Relaxed surfaces of SrSiCu2Se4 (P3121)

Miller indices refer to the conventional cell with roughly a = 6.3 Å, c = 15.8 Å. A slab's termination, or an adsorbate's site, needn't be the most stable one. Unless it was free, the lattice is the bulk crystal's, which may come from another functional.

A (01-12) slab with Cu4Se10Si2 beyond the crystal's formula (Cu16Se34Si8Sr6, net moment 2.1 μB), relaxed in r2SCAN+rVV10:
64
Lattice="6.3379 0 0 0 19.2543 0 0 0 28.5612" pbc="T T F"
Se 4.875 9.419 7.76
Se 2.776 6.295 8.096
Se 2.489 1.306 8.696
Si 3.239 8.338 8.686
Se 0.52 2.877 9.002
Cu 1.499 4.999 9.643
Se 1.626 9.616 9.623
Cu 4.647 2.182 9.734
Cu 5.562 8.625 9.841
Cu 2.466 18.595 9.858
Se 4.234 17.011 9.95
Se 4.557 12.887 10.236
Cu 2.707 11.475 10.564
Se 3.528 4.057 10.684
Se 0.053 6.57 10.83
Se 1.097 17.665 11.607
Sr 1.569 1.766 11.722
Si 5.16 17.978 11.747
Se 4.697 0.953 11.905
Si 4.911 5.288 11.975
Sr 2.898 14.977 12.038
Se 4.877 9.668 12.094
Si 5.335 11.929 12.099
Se 1.272 12.209 12.377
Sr 1.614 8.843 12.621
Se 6.266 3.951 13.269
Se 3.518 6.421 13.407
Se 4.402 17.205 13.776
Cu 2.088 17.857 13.815
Cu 5.456 1.756 14.039
Se 4.461 12.989 13.953
Cu 4.752 8.402 14.194
Cu 1.583 5.318 14.367
Cu 2.287 11.964 14.522
Se 1.292 0.731 14.609
Cu 5.257 15.118 14.746
Se 1.233 15.769 14.786
Se 0.349 7.299 15.155
Se 3.097 9.769 15.293
Sr 4.783 4.877 15.94
Se 4.441 1.511 16.184
Si 2.166 1.791 16.462
Se 1.708 4.052 16.467
Sr 6.067 17.997 16.523
Si 1.742 8.432 16.586
Se 1.528 12.767 16.656
Sr 4.738 11.954 16.84
Si 1.991 14.996 16.814
Se 4.266 15.309 16.954
Se 3.222 7.149 17.731
Se 0.359 9.663 17.877
Cu 5.876 2.244 17.997
Se 1.388 0.833 18.325
Se 1.065 15.963 18.611
Cu 2.393 5.095 18.721
Cu 5.635 14.379 18.704
Cu 1.478 11.538 18.827
Se 4.795 4.104 18.939
Cu 4.668 8.721 18.918
Se 3.689 10.843 19.559
Si 0.07 5.382 19.875
Se 5.658 12.414 19.865
Se 5.944 7.425 20.465
Se 1.706 4.301 20.801

A (01-12) slab with Se2 beyond the crystal's formula (Cu16Se34Si8Sr8), relaxed in r2SCAN+rVV10:
66
Lattice="6.3379 0 0 0 19.2543 0 0 0 28.5612" pbc="T T F"
Se 2.008 6.225 7.719
Se 4.842 8.631 7.817
Sr 5.161 5.564 8.3
Si 2.758 8.217 8.31
Se 2.606 1.22 8.578
Se 0.481 2.84 8.971
Se 1.582 9.719 9.435
Cu 4.541 2.15 9.718
Cu 2.504 18.566 9.804
Cu 1.429 4.822 9.868
Cu 5.749 8.727 10.036
Se 4.28 17.001 9.95
Se 4.609 12.885 10.193
Se 3.624 4.177 10.624
Cu 2.772 11.441 10.553
Se 0.155 6.555 10.962
Sr 1.579 1.703 11.636
Se 1.143 17.684 11.596
Si 5.198 17.995 11.745
Se 4.725 0.964 11.914
Se 4.856 9.69 12.049
Si 4.98 5.266 12.098
Si 5.373 11.959 12.074
Sr 2.953 14.976 12.065
Se 1.321 12.162 12.327
Sr 1.663 8.927 12.612
Se 6.328 3.89 13.304
Se 3.555 6.399 13.467
Se 4.457 17.209 13.771
Cu 2.138 17.844 13.811
Se 4.538 12.982 13.958
Cu 5.507 1.672 14.07
Cu 4.777 8.426 14.15
Cu 1.608 5.294 14.411
Cu 2.338 12.048 14.491
Se 1.369 0.738 14.603
Cu 5.307 15.13 14.75
Se 1.288 15.765 14.79
Se 0.386 7.321 15.094
Se 3.159 9.83 15.257
Sr 4.832 4.793 15.949
Se 4.49 1.558 16.234
Si 2.204 1.761 16.487
Se 1.687 4.03 16.513
Si 1.811 8.454 16.463
Sr 6.122 17.998 16.496
Se 1.556 12.756 16.647
Si 2.029 14.98 16.816
Sr 4.748 12.017 16.926
Se 4.312 15.29 16.965
Se 3.324 7.165 17.6
Se 0.455 9.543 17.937
Cu 5.941 2.279 18.008
Se 1.44 0.834 18.368
Cu 2.58 4.993 18.525
Se 1.111 15.974 18.611
Cu 4.598 8.898 18.693
Cu 1.372 11.57 18.843
Cu 5.673 14.408 18.757
Se 4.751 4.001 19.126
Se 3.65 10.879 19.59
Se 5.775 12.5 19.983
Si 5.927 5.503 20.251
Sr 1.992 8.156 20.261
Se 1.673 5.089 20.744
Se 5.177 7.495 20.842

A (01-12) slab with Cu2Se10Si4 beyond the crystal's formula (Cu12Se30Si9Sr5, net moment 1.1 μB), relaxed in r2SCAN+rVV10:
56
Lattice="6.3379 0 0 0 19.2543 0 0 0 26.6643" pbc="T T F"
Se 0.373 6.824 7.566
Se 0.882 17.7 8.469
Se 4.208 0.973 8.576
Se 5.052 9.764 8.909
Si 5.818 5.702 9.167
Se 1.543 12.073 9.244
Si 5.406 18.576 9.317
Sr 1.835 8.891 9.38
Se 0.211 3.66 9.642
Si 5.799 11.663 9.73
Se 3.818 6.282 10.117
Cu 5.562 1.481 10.444
Cu 2.081 17.693 10.509
Se 4.379 17.217 10.809
Cu 4.738 8.383 10.922
Se 4.58 13.073 10.91
Cu 1.184 5.324 10.983
Se 1.307 0.663 11.276
Cu 2.429 12.004 11.451
Se 1.375 15.66 11.572
Cu 5.398 15.195 11.686
Se 0.474 7.4 11.885
Se 3.325 9.83 12.209
Se 4.422 1.618 12.742
Sr 4.799 4.72 12.677
Si 2.152 1.821 13.043
Se 1.634 4.076 13.075
Si 1.953 8.425 13.332
Sr 6.066 18.052 13.332
Se 1.634 12.773 13.59
Si 2.152 15.028 13.622
Se 4.422 15.231 13.922
Sr 4.799 12.129 13.987
Se 3.325 7.019 14.455
Se 0.474 9.449 14.779
Cu 5.398 1.654 14.978
Se 1.375 1.189 15.092
Cu 2.429 4.845 15.213
Se 1.307 16.187 15.388
Cu 4.738 8.466 15.743
Cu 1.184 11.525 15.681
Se 4.58 3.776 15.754
Se 4.379 18.886 15.855
Cu 5.562 15.368 16.22
Cu 2.081 18.411 16.155
Se 3.818 10.567 16.547
Si 5.799 5.186 16.934
Se 0.211 13.189 17.022
Sr 1.835 7.958 17.285
Si 5.406 17.528 17.348
Se 1.543 4.776 17.42
Si 5.818 11.147 17.497
Se 5.052 7.085 17.755
Se 4.208 15.876 18.088
Se 0.882 18.404 18.196
Se 0.373 10.025 19.099

A (01-12) slab with Cu4Se6 beyond the crystal's formula (Cu16Se30Si6Sr6, net moment 1.2 μB), relaxed in r2SCAN+rVV10:
58
Lattice="6.3379 0 0 0 19.2543 0 0 0 26.6823" pbc="T T F"
Se 2.535 1.205 7.716
Se 0.514 2.725 8.022
Se 1.574 9.936 8.573
Cu 4.598 2.117 8.78
Cu 2.578 18.517 8.905
Se 4.369 16.979 9.01
Cu 1.285 4.612 9.125
Se 4.632 12.902 9.333
Cu 6.145 8.843 9.424
Se 3.613 4.181 9.533
Cu 2.685 11.601 9.607
Se 0.176 6.547 9.884
Sr 1.71 1.741 10.741
Se 1.203 17.662 10.674
Si 5.266 17.976 10.804
Se 4.797 0.951 10.955
Si 4.973 5.277 10.977
Sr 3.018 15.011 11.12
Si 5.43 11.956 11.187
Se 4.969 9.697 11.275
Se 1.364 12.282 11.471
Sr 1.857 8.878 11.651
Se 0.009 3.928 12.262
Se 3.646 6.395 12.481
Se 4.514 17.217 12.839
Cu 2.195 17.84 12.88
Se 4.569 13.001 13.043
Cu 5.565 1.758 13.086
Cu 1.651 5.339 13.32
Cu 4.82 8.38 13.363
Se 1.4 0.719 13.639
Cu 2.396 11.962 13.596
Cu 5.364 15.134 13.802
Se 1.345 15.757 13.844
Se 0.477 7.325 14.201
Se 3.178 9.792 14.42
Sr 5.026 4.842 15.032
Se 4.533 1.438 15.212
Se 1.8 4.023 15.407
Si 2.261 1.764 15.495
Sr 6.187 17.963 15.563
Si 1.804 8.443 15.705
Se 1.629 12.769 15.727
Sr 4.879 11.979 15.942
Si 2.097 14.998 15.878
Se 4.372 15.312 16.008
Se 3.345 7.173 16.798
Cu 5.854 2.119 17.075
Se 0.444 9.539 17.15
Se 1.463 0.817 17.349
Cu 2.976 4.876 17.258
Cu 4.454 9.108 17.557
Se 1.2 15.995 17.672
Cu 5.747 14.457 17.778
Cu 1.429 11.603 17.903
Se 4.743 3.784 18.11
Se 3.683 10.995 18.66
Se 5.704 12.515 18.967

A (01-12) slab with Se10Si3Sr3 beyond the crystal's formula (Cu12Se34Si9Sr9), relaxed in r2SCAN+rVV10:
64
Lattice="6.3379 0 0 0 19.2543 0 0 0 28.4282" pbc="T T F"
Se 0.77 13.864 7.791
Se 1.954 10.266 8.271
Se 3.727 3.666 8.385
Se 4.147 14.33 9.26
Se 1.61 17.089 9.325
Sr 4.824 17.253 9.259
Si 1.882 14.786 9.432
Se 1.896 6.741 9.696
Sr 6.085 11.695 9.799
Si 2.76 2.694 10.029
Si 2.434 8.953 9.959
Sr 5.045 5.919 10.186
Se 4.723 8.947 10.196
Se 3.329 0.581 10.591
Se 0.763 3.241 10.959
Cu 5.149 14.603 11.427
Se 1.154 14.129 11.538
Cu 2.191 17.744 11.523
Cu 1.699 5.413 11.673
Cu 4.426 2.274 11.828
Se 1.523 9.836 11.917
Se 4.33 16.757 12.215
Cu 5.645 8.865 12.353
Cu 2.082 12.075 12.411
Se 4.415 12.585 12.547
Se 3.711 4.333 12.739
Se 0.243 6.708 13.091
Sr 1.694 1.664 13.56
Se 1.187 17.723 13.681
Se 4.849 0.992 13.91
Si 5.271 17.993 13.9
Si 5.222 5.295 14.214
Sr 2.699 14.922 14.214
Se 4.849 9.599 14.518
Si 5.271 11.852 14.528
Se 1.187 12.121 14.747
Sr 1.694 8.926 14.868
Se 0.243 3.883 15.338
Se 3.711 6.258 15.69
Se 4.415 17.26 15.881
Cu 2.082 17.77 16.018
Cu 5.645 1.725 16.075
Se 4.33 13.088 16.213
Se 1.523 0.755 16.511
Cu 4.426 8.317 16.6
Cu 1.699 5.178 16.755
Cu 2.191 12.1 16.905
Se 1.154 15.716 16.891
Cu 5.149 15.242 17.001
Se 0.763 7.35 17.47
Se 3.329 10.009 17.837
Se 4.723 1.643 18.232
Sr 5.045 4.671 18.243
Si 2.76 7.896 18.399
Si 2.434 1.638 18.469
Sr 6.085 18.15 18.629
Se 1.896 3.85 18.732
Si 1.882 15.059 18.996
Se 1.61 12.756 19.104
Sr 4.824 12.592 19.169
Se 4.147 15.515 19.169
Se 3.727 6.925 20.043
Se 1.954 0.324 20.157
Se 0.77 15.981 20.638

A (01-12) slab with Cu2Se10Si2 beyond the crystal's formula (Cu34Se74Si18Sr16, net moment 1 μB), relaxed in r2SCAN+rVV10:
142
Lattice="6.3379 0 0 0 38.5087 0 0 0 29.7758" pbc="T T F"
Se 0.891 11.766 7.713
Se 4.15 14.192 7.919
Se 5.259 22.325 8.281
Se 5.19 3.212 8.405
Se 1.746 24.739 8.381
Se 1.656 5.636 8.471
Si 5.396 12.552 8.596
Sr 2.085 21.671 8.833
Si 6.002 24.317 8.878
Sr 2.015 2.568 8.951
Si 5.912 5.225 8.985
Se 5.828 17.268 9.222
Se 5.798 36.667 9.229
Se 3.748 18.872 9.541
Se 3.682 38.282 9.634
Cu 5.539 14.845 9.714
Cu 2.088 11.679 9.765
Se 4.385 11.102 10.015
Se 4.825 25.824 9.997
Se 4.723 6.719 10.097
Cu 1.441 18.197 10.279
Cu 4.662 20.867 10.442
Cu 5.714 34.743 10.436
Cu 1.412 37.579 10.366
Cu 4.627 1.755 10.528
Se 1.211 13.85 10.608
Cu 2.658 24.827 10.6
Se 1.15 33.172 10.572
Cu 2.588 5.673 10.678
Cu 5.416 9.002 10.768
Se 1.374 9.584 10.783
Se 1.49 29.017 10.776
Se 0.551 20.262 11.14
Cu 6.01 27.543 11.129
Se 0.501 1.108 11.262
Se 3.406 22.644 11.504
Se 3.356 3.492 11.619
Se 4.353 14.593 12.163
Sr 4.822 17.688 12.182
Se 4.355 33.841 12.222
Sr 4.798 37.134 12.281
Si 2.101 14.855 12.437
Si 2.073 34.151 12.373
Se 1.577 17.064 12.489
Sr 6.005 11.848 12.616
Si 1.885 21.354 12.631
Se 1.747 25.8 12.603
Si 2.262 28.072 12.644
Se 1.601 36.376 12.557
Se 1.684 6.544 12.726
Sr 6.169 31.107 12.657
Si 1.855 2.185 12.75
Si 2.178 8.801 12.754
Se 4.549 28.269 12.9
Se 4.445 8.993 13.011
Sr 4.887 5.856 13.245
Sr 4.895 25.018 13.172
Se 3.244 19.98 13.825
Se 3.208 0.801 13.951
Se 0.46 22.483 14.01
Se 0.43 3.297 14.138
Se 1.28 14.072 14.421
Cu 5.309 14.715 14.389
Se 1.331 33.337 14.39
Cu 5.353 33.986 14.437
Se 1.423 29.087 14.535
Se 1.299 9.898 14.562
Cu 2.334 17.839 14.619
Cu 1.655 24.526 14.696
Cu 2.393 37.085 14.71
Cu 1.665 5.309 14.84
Cu 4.834 21.407 14.936
Cu 4.824 2.19 15.08
Cu 5.562 28.139 15.066
Cu 5.503 8.876 15.157
Se 4.468 16.817 15.214
Se 4.592 36.137 15.241
Cu 2.184 31.238 15.339
Cu 2.14 12.001 15.387
Se 4.449 12.643 15.355
Se 4.5 31.888 15.386
Se 3.599 23.418 15.638
Se 3.629 4.233 15.766
Se 0.04 25.914 15.825
Se 0.075 6.735 15.951
Sr 1.718 20.86 16.531
Sr 1.726 1.698 16.604
Se 1.276 17.723 16.764
Se 1.38 36.955 16.876
Si 5.347 17.915 17.022
Si 5.023 24.53 17.026
Si 5.054 5.361 17.145
Se 4.853 20.171 17.05
Sr 3 34.117 17.119
Si 5.431 37.152 17.132
Se 4.916 0.916 17.173
Sr 2.836 14.867 17.159
Se 4.77 28.849 17.219
Se 4.746 9.651 17.287
Si 5.27 11.861 17.338
Si 5.242 31.073 17.403
Sr 1.629 28.09 17.495
Sr 1.653 9.028 17.594
Se 1.185 12.123 17.613
Se 1.186 31.384 17.554
Se 0.187 23.224 18.157
Se 0.237 4.071 18.272
Se 3.669 25.608 18.514
Se 3.72 6.454 18.636
Cu 2.841 37.681 18.647
Se 4.543 17.131 18.992
Cu 2.247 17.714 19.008
Se 4.659 36.207 19
Cu 5.757 21.043 19.097
Cu 5.827 1.889 19.176
Se 4.38 12.866 19.168
Cu 1.458 24.961 19.248
Se 4.319 32.052 19.204
Cu 1.493 5.848 19.333
Cu 2.545 30.481 19.34
Cu 4.581 27.645 19.41
Cu 4.61 8.519 19.497
Se 1.554 19.996 19.679
Se 1.656 0.891 19.778
Se 1.216 15.614 19.76
Cu 5.257 15.037 20.011
Cu 2.37 11.871 20.062
Se 0.513 26.942 20.142
Se 0.579 7.843 20.234
Se 2.629 28.557 20.547
Se 2.659 9.448 20.554
Si 2.743 21.49 20.791
Sr 5.184 24.148 20.824
Si 2.833 2.399 20.898
Sr 5.254 5.044 20.942
Si 2.227 14.164 21.18
Se 4.825 21.08 21.305
Se 4.915 1.976 21.394
Se 2.021 23.503 21.371
Se 2.09 4.391 21.495
Se 0.981 12.523 21.856
Se 4.06 14.949 22.063

A (01-12) slab with Se26Si6Sr6 beyond the crystal's formula (Cu24Se74Si18Sr18), relaxed in r2SCAN+rVV10:
134
Lattice="6.3379 0 0 0 38.5087 0 0 0 29.9604" pbc="T T F"
Se 1.48 13.512 8.65
Se 1.285 32.89 8.628
Se 3.042 11.709 8.788
Se 0.383 0.94 8.93
Se 1.616 9.807 8.892
Se 0.417 20.249 8.975
Se 1.807 29.271 9.011
Se 3.252 3.454 9.263
Se 3.11 22.907 9.309
Se 4.636 14.639 10.019
Se 1.795 17 10.01
Se 4.564 33.786 10.016
Sr 5.048 37.047 10.042
Sr 5.037 17.977 10.112
Se 1.829 36.264 10.074
Si 1.771 2.097 10.188
Si 2.283 34.013 10.241
Si 1.744 21.443 10.26
Si 2.401 14.851 10.356
Se 1.791 6.628 10.482
Se 1.772 25.893 10.62
Sr 6.166 30.983 10.617
Si 2.422 8.762 10.835
Se 4.683 8.903 10.795
Sr 6.066 11.778 10.769
Si 2.409 28.106 10.783
Sr 4.819 5.636 10.946
Se 4.704 28.117 10.92
Sr 4.842 24.954 11.018
Se 3.143 0.742 11.531
Se 3.149 20.104 11.587
Se 0.446 3.249 11.777
Se 0.439 22.567 11.89
Cu 2.354 17.881 12.196
Cu 5.478 33.952 12.217
Cu 2.335 37.069 12.249
Se 1.479 14.089 12.31
Cu 5.515 14.773 12.265
Se 1.452 33.354 12.315
Cu 4.752 2.239 12.528
Cu 1.54 5.301 12.527
Se 1.529 9.855 12.633
Cu 4.752 21.545 12.646
Cu 1.574 24.633 12.649
Se 1.534 29.066 12.717
Cu 5.609 8.888 13
Se 4.509 16.847 12.954
Se 4.521 36.053 12.952
Cu 5.587 28.151 13.102
Cu 2.286 31.262 13.225
Cu 2.339 12.009 13.278
Se 4.63 12.722 13.342
Se 4.606 31.918 13.309
Se 3.532 4.205 13.46
Se 3.537 23.498 13.583
Se 0.022 6.677 13.787
Se 0.028 25.955 13.927
Sr 1.702 1.699 14.242
Sr 1.694 20.976 14.303
Se 1.361 17.739 14.419
Se 1.348 36.968 14.444
Se 4.896 0.942 14.669
Si 5.45 18.003 14.682
Si 5.425 37.234 14.682
Se 4.886 20.207 14.772
Si 4.953 5.286 14.913
Sr 2.932 14.922 14.98
Si 4.953 24.559 15.047
Sr 2.921 34.177 14.98
Se 4.886 9.638 15.188
Si 5.45 11.842 15.278
Se 4.896 28.902 15.292
Si 5.425 31.119 15.278
Se 1.361 12.106 15.541
Se 1.348 31.386 15.517
Sr 1.694 8.868 15.657
Sr 1.702 28.146 15.718
Se 0.028 3.89 16.033
Se 0.022 23.168 16.174
Se 3.537 6.347 16.377
Se 3.532 25.64 16.5
Se 4.63 17.123 16.618
Cu 2.339 17.836 16.682
Se 4.606 36.435 16.651
Cu 2.286 37.091 16.736
Cu 5.587 1.694 16.859
Se 4.509 12.998 17.006
Cu 5.609 20.957 16.96
Se 4.521 32.301 17.008
Se 1.534 0.779 17.243
Cu 1.574 5.212 17.311
Cu 4.752 8.3 17.314
Se 1.529 19.99 17.327
Cu 1.54 24.544 17.434
Cu 4.752 27.606 17.433
Se 1.452 35 17.645
Cu 5.515 15.072 17.695
Se 1.479 15.756 17.65
Cu 2.335 31.284 17.711
Cu 5.478 34.402 17.744
Cu 2.354 11.964 17.764
Se 0.439 7.277 18.07
Se 0.446 26.596 18.184
Se 3.149 9.741 18.373
Se 3.143 29.103 18.43
Sr 4.842 4.891 18.943
Se 4.704 1.728 19.041
Sr 4.819 24.208 19.014
Si 2.422 21.083 19.126
Si 2.409 1.739 19.178
Sr 6.066 18.067 19.191
Se 4.683 20.942 19.166
Se 1.772 3.952 19.341
Sr 6.166 37.371 19.344
Se 1.791 23.217 19.479
Si 2.401 14.994 19.604
Si 1.744 8.402 19.7
Si 2.283 34.341 19.719
Sr 5.037 11.868 19.848
Si 1.771 27.748 19.772
Se 4.636 15.205 19.942
Sr 5.048 31.306 19.919
Se 1.829 32.089 19.886
Se 4.564 34.568 19.944
Se 1.795 12.845 19.95
Se 3.11 6.938 20.651
Se 3.252 26.391 20.698
Se 1.807 0.574 20.95
Se 0.417 9.596 20.986
Se 0.383 28.905 21.03
Se 1.616 20.038 21.069
Se 3.042 18.136 21.173
Se 1.48 16.333 21.311
Se 1.285 35.463 21.332

A (01-12) slab with Se26Si6Sr6 beyond the crystal's formula (Cu24Se74Si18Sr18), relaxed in r2SCAN+rVV10:
134
Lattice="6.3379 0 0 0 38.5087 0 0 0 29.9604" pbc="T T F"
Se 1.371 32.823 8.624
Se 1.483 13.501 8.653
Se 3.044 11.698 8.795
Se 0.379 0.956 8.944
Se 1.616 9.798 8.907
Se 0.433 20.228 8.963
Se 1.764 29.238 8.999
Se 3.224 3.488 9.284
Se 3.148 22.869 9.295
Se 4.64 14.63 10.02
Se 1.796 16.987 10.004
Se 4.583 33.827 10.045
Sr 5.034 37.071 10.048
Sr 5.042 17.966 10.103
Se 1.808 36.247 10.057
Si 1.762 2.109 10.208
Si 1.765 21.427 10.243
Si 2.305 34.007 10.236
Si 2.405 14.842 10.357
Se 1.788 6.629 10.503
Se 1.786 25.895 10.606
Sr 6.17 31.004 10.618
Se 4.681 8.902 10.811
Sr 6.071 11.772 10.777
Si 2.404 28.104 10.782
Si 2.421 8.762 10.854
Se 4.695 28.146 10.909
Sr 4.819 5.638 10.965
Sr 4.841 24.967 10.989
Se 3.132 0.752 11.546
Se 3.157 20.083 11.577
Se 0.44 3.258 11.803
Se 0.438 22.551 11.855
Cu 2.356 17.866 12.189
Cu 2.309 37.067 12.229
Se 1.483 14.085 12.313
Cu 5.518 14.764 12.267
Se 1.455 33.355 12.308
Cu 5.482 33.973 12.264
Cu 4.738 2.247 12.535
Cu 1.545 5.307 12.554
Cu 4.758 21.531 12.627
Cu 1.569 24.603 12.626
Se 1.528 9.856 12.65
Se 1.527 29.072 12.707
Se 4.514 16.841 12.949
Cu 5.603 8.884 13.018
Se 4.498 36.063 12.955
Cu 5.587 28.147 13.094
Cu 2.276 31.266 13.227
Cu 2.343 12.008 13.282
Se 4.635 12.719 13.348
Se 4.601 31.918 13.311
Se 3.531 4.212 13.483
Se 3.545 23.487 13.552
Se 0.016 6.679 13.804
Se 0.021 25.94 13.892
Sr 1.697 1.7 14.258
Sr 1.693 20.979 14.284
Se 1.366 17.739 14.413
Se 1.338 36.976 14.438
Se 4.888 0.946 14.679
Si 5.455 18.002 14.674
Si 5.418 37.238 14.683
Se 4.886 20.204 14.758
Si 4.947 5.291 14.938
Sr 2.937 14.922 14.98
Si 4.947 24.554 15.023
Sr 2.904 34.177 14.98
Se 4.886 9.641 15.203
Si 5.455 11.843 15.287
Se 4.888 28.899 15.281
Si 5.418 31.115 15.277
Se 1.366 12.105 15.548
Se 1.338 31.378 15.522
Sr 1.693 8.866 15.677
Sr 1.697 28.145 15.703
Se 0.021 3.905 16.068
Se 0.016 23.166 16.156
Se 3.545 6.358 16.408
Se 3.531 25.633 16.478
Se 4.635 17.126 16.612
Se 4.601 36.436 16.649
Cu 2.343 17.837 16.678
Cu 2.276 37.087 16.733
Cu 5.587 1.698 16.866
Cu 5.603 20.961 16.942
Se 4.514 13.004 17.012
Se 4.498 32.291 17.005
Se 1.527 0.773 17.253
Cu 1.569 5.242 17.335
Cu 4.758 8.313 17.333
Se 1.528 19.989 17.31
Cu 1.545 24.538 17.407
Cu 4.738 27.598 17.426
Se 1.483 15.76 17.647
Cu 5.518 15.081 17.694
Cu 2.309 31.286 17.731
Cu 5.482 34.381 17.697
Se 1.455 34.998 17.652
Cu 2.356 11.979 17.771
Se 0.438 7.294 18.105
Se 0.44 26.587 18.157
Se 3.157 9.762 18.383
Se 3.132 29.093 18.414
Sr 4.841 4.878 18.972
Sr 4.819 24.206 18.995
Se 4.695 1.699 19.051
Se 4.681 20.942 19.149
Si 2.421 21.083 19.107
Si 2.404 1.74 19.178
Sr 6.071 18.073 19.184
Sr 6.17 37.349 19.342
Se 1.786 3.95 19.354
Se 1.788 23.216 19.457
Si 2.405 15.003 19.603
Si 1.765 8.418 19.717
Si 2.305 34.347 19.724
Si 1.762 27.735 19.753
Sr 5.042 11.879 19.858
Se 4.64 15.215 19.941
Sr 5.034 31.282 19.912
Se 1.808 32.107 19.904
Se 4.583 34.526 19.915
Se 1.796 12.857 19.956
Se 3.148 6.976 20.666
Se 3.224 26.357 20.677
Se 1.764 0.607 20.961
Se 0.433 9.617 20.997
Se 0.379 28.889 21.016
Se 1.616 20.047 21.054
Se 3.044 18.147 21.166
Se 1.483 16.344 21.308
Se 1.371 35.531 21.336

A (01-12) slab with Se26Si6Sr6 beyond the crystal's formula (Cu24Se74Si18Sr18, net moment 5.2 μB), relaxed in r2SCAN+rVV10:
134
Lattice="6.3379 0 0 0 38.5087 0 0 0 29.9604" pbc="T T F"
Se 1.483 13.512 8.654
Se 1.459 32.608 8.682
Se 3.043 11.707 8.793
Se 0.398 0.902 8.917
Se 1.616 9.806 8.892
Se 0.417 20.25 8.978
Se 1.753 29.294 9.035
Se 3.198 3.487 9.237
Se 3.117 22.906 9.326
Se 4.639 14.641 10.023
Se 1.795 16.998 10.011
Se 4.611 33.785 10.047
Se 1.799 36.151 9.987
Sr 5.038 37.03 10.022
Sr 5.04 17.972 10.112
Si 1.766 2.082 10.176
Si 1.74 21.437 10.272
Si 2.341 33.932 10.251
Si 2.403 14.851 10.36
Se 1.788 6.627 10.479
Se 1.774 25.925 10.606
Sr 6.112 30.982 10.708
Si 2.421 8.759 10.836
Se 4.681 8.9 10.794
Sr 6.067 11.776 10.77
Si 2.405 28.127 10.822
Sr 4.817 5.631 10.934
Se 4.689 28.148 10.941
Sr 4.832 24.99 11.045
Se 3.14 0.73 11.508
Se 3.157 20.104 11.584
Se 0.436 3.241 11.758
Se 0.43 22.571 11.88
Cu 2.355 17.882 12.194
Cu 2.314 37.025 12.152
Se 1.48 14.088 12.314
Cu 5.515 14.773 12.27
Se 1.468 33.332 12.323
Cu 5.501 33.966 12.267
Cu 4.74 2.224 12.506
Cu 1.539 5.287 12.522
Se 1.529 9.853 12.634
Cu 1.565 24.626 12.637
Cu 4.748 21.552 12.658
Se 1.529 29.078 12.745
Se 4.493 36.051 12.923
Cu 5.606 8.877 13.001
Se 4.512 16.851 12.956
Cu 5.59 28.148 13.127
Cu 2.342 12.007 13.274
Se 4.634 12.722 13.343
Cu 2.285 31.263 13.287
Se 3.537 4.2 13.445
Se 4.607 31.933 13.362
Se 3.538 23.506 13.584
Se 0.017 6.667 13.775
Se 0.024 25.95 13.926
Sr 1.697 1.689 14.213
Sr 1.692 20.991 14.306
Se 1.365 17.75 14.419
Se 1.342 36.974 14.38
Se 4.887 0.938 14.65
Si 5.425 37.233 14.638
Si 5.454 18.009 14.683
Se 4.884 20.212 14.776
Si 4.947 5.279 14.906
Sr 2.935 14.922 14.98
Sr 2.909 34.177 14.98
Si 4.947 24.566 15.054
Se 4.884 9.632 15.184
Si 5.454 11.836 15.278
Se 4.887 28.907 15.31
Si 5.425 31.121 15.322
Se 1.365 12.095 15.541
Se 1.342 31.38 15.58
Sr 1.692 8.854 15.654
Sr 1.697 28.156 15.748
Se 0.024 3.895 16.034
Se 0.017 23.177 16.185
Se 3.538 6.339 16.376
Se 3.537 25.645 16.515
Se 4.634 17.123 16.617
Se 4.607 36.421 16.599
Cu 2.342 17.838 16.687
Cu 2.285 37.09 16.673
Cu 5.59 1.696 16.833
Se 4.512 12.994 17.004
Cu 5.606 20.968 16.96
Se 4.493 32.303 17.038
Se 1.529 0.767 17.215
Cu 1.565 5.219 17.323
Cu 4.748 8.293 17.303
Se 1.529 19.992 17.326
Cu 1.539 24.557 17.439
Cu 4.74 27.62 17.454
Se 1.48 15.756 17.646
Se 1.468 35.021 17.637
Cu 5.515 15.072 17.69
Cu 5.501 34.387 17.693
Cu 2.355 11.963 17.766
Cu 2.314 31.329 17.808
Se 0.43 7.274 18.081
Se 0.436 26.604 18.202
Se 3.157 9.741 18.376
Se 3.14 29.114 18.453
Sr 4.832 4.855 18.915
Se 4.689 1.697 19.019
Sr 4.817 24.214 19.026
Si 2.405 1.718 19.138
Si 2.421 21.086 19.125
Sr 6.067 18.069 19.19
Se 4.681 20.945 19.166
Sr 6.112 37.371 19.253
Se 1.774 3.92 19.354
Se 1.788 23.218 19.481
Si 2.403 14.994 19.6
Si 1.74 8.408 19.688
Si 2.341 34.422 19.71
Sr 5.04 11.873 19.848
Si 1.766 27.763 19.784
Se 1.795 12.847 19.95
Se 4.639 15.204 19.937
Sr 5.038 31.324 19.939
Se 4.611 34.569 19.914
Se 1.799 32.202 19.973
Se 3.117 6.939 20.634
Se 3.198 26.358 20.724
Se 1.753 0.551 20.926
Se 0.417 9.595 20.982
Se 0.398 28.943 21.043
Se 1.616 20.039 21.068
Se 3.043 18.137 21.167
Se 1.483 16.333 21.306
Se 1.459 35.746 21.278
